Relaxed structures: In0.5625Ga0.4375As0.75P0.25/In0.5Al0.5As on InP(001)

Each layer is strained to the substrate's lattice, and an alloy is one quasirandom cell.

A superlattice of the two layers (Al12As41Ga11In25P7), relaxed in r2SCAN:
96
Lattice="8.3226 0 0 0 8.3226 0 0 0 34.95" pbc="T T T"
Ga 4.194 4.166 0.65
Ga 8.275 4.162 0.648
Ga 4.238 0.002 0.694
In 8.237 8.321 0.74
As 2.081 4.194 1.938
As 6.222 4.084 2.072
As 2.202 8.289 2.058
P 6.102 0.087 2.185
In 2.149 2.12 3.524
Ga 6.143 2.078 3.532
In 2.162 6.198 3.616
In 6.16 6.248 3.589
As 8.217 2.076 4.886
P 4.248 2.183 5.001
As 8.317 6.253 5.064
P 4.17 6.134 5.182
In 4.178 0.054 6.473
Ga 4.193 4.101 6.455
In 8.308 4.105 6.537
In 8.31 0.064 6.551
As 2.215 4.065 7.954
As 6.118 4.073 7.98
As 2.106 0.098 8.074
As 6.22 0.093 8.099
Ga 2.134 2.114 9.461
Ga 6.193 2.122 9.464
In 2.168 6.213 9.517
In 6.165 6.208 9.507
As 8.319 2.19 10.775
As 4.168 2.079 10.897
As 8.311 6.144 10.987
P 4.184 6.259 11.093
Ga 4.215 0.014 12.344
Ga 8.304 4.102 12.33
Ga 4.171 4.162 12.277
In 8.263 0.07 12.351
As 2.107 4.126 13.626
As 2.186 0.026 13.723
As 6.202 4.052 13.69
P 6.124 0.115 13.786
Ga 6.137 2.068 15.186
In 2.159 6.207 15.204
In 6.167 6.257 15.151
In 2.167 2.107 15.283
As 8.187 2.16 16.592
As 8.308 6.158 16.645
P 4.295 2.083 16.731
P 4.182 6.236 16.76
Al 4.214 4.164 17.996
Al 8.27 4.154 18.036
Al 4.208 8.314 18.006
In 8.28 0.009 18.099
As 2.092 4.131 19.289
As 2.216 0.02 19.431
As 6.229 4.249 19.442
As 6.103 8.229 19.566
In 2.128 6.193 20.926
In 2.135 2.123 20.975
In 6.197 2.116 20.989
Al 6.202 6.201 20.953
As 8.224 6.234 22.342
As 0.008 2.075 22.485
As 4.27 6.119 22.477
As 4.161 2.184 22.626
Al 4.193 4.196 24.011
In 8.287 4.198 23.998
In 4.195 8.273 24.007
In 8.286 8.273 23.994
As 2.185 4.276 25.421
As 6.131 4.164 25.533
As 2.075 8.213 25.534
As 6.244 8.32 25.645
In 2.117 2.116 26.936
Al 6.209 2.113 26.944
Al 2.113 6.209 26.929
Al 6.212 6.21 26.936
As 0.002 6.119 28.232
As 4.162 6.243 28.347
As 8.217 2.195 28.352
As 4.273 2.077 28.468
In 8.288 8.28 29.738
Al 4.184 4.198 29.761
Al 8.294 4.199 29.768
Al 4.192 8.283 29.781
As 2.087 4.18 31.072
As 6.229 4.287 31.161
As 2.168 8.31 31.16
As 6.15 8.204 31.269
In 2.113 2.107 32.68
In 6.214 2.116 32.656
In 2.107 6.22 32.735
Al 6.216 6.21 32.708
As 8.313 2.157 34.2
As 4.284 6.243 34.24
As 8.202 6.166 34.159
As 4.176 2.081 34.283
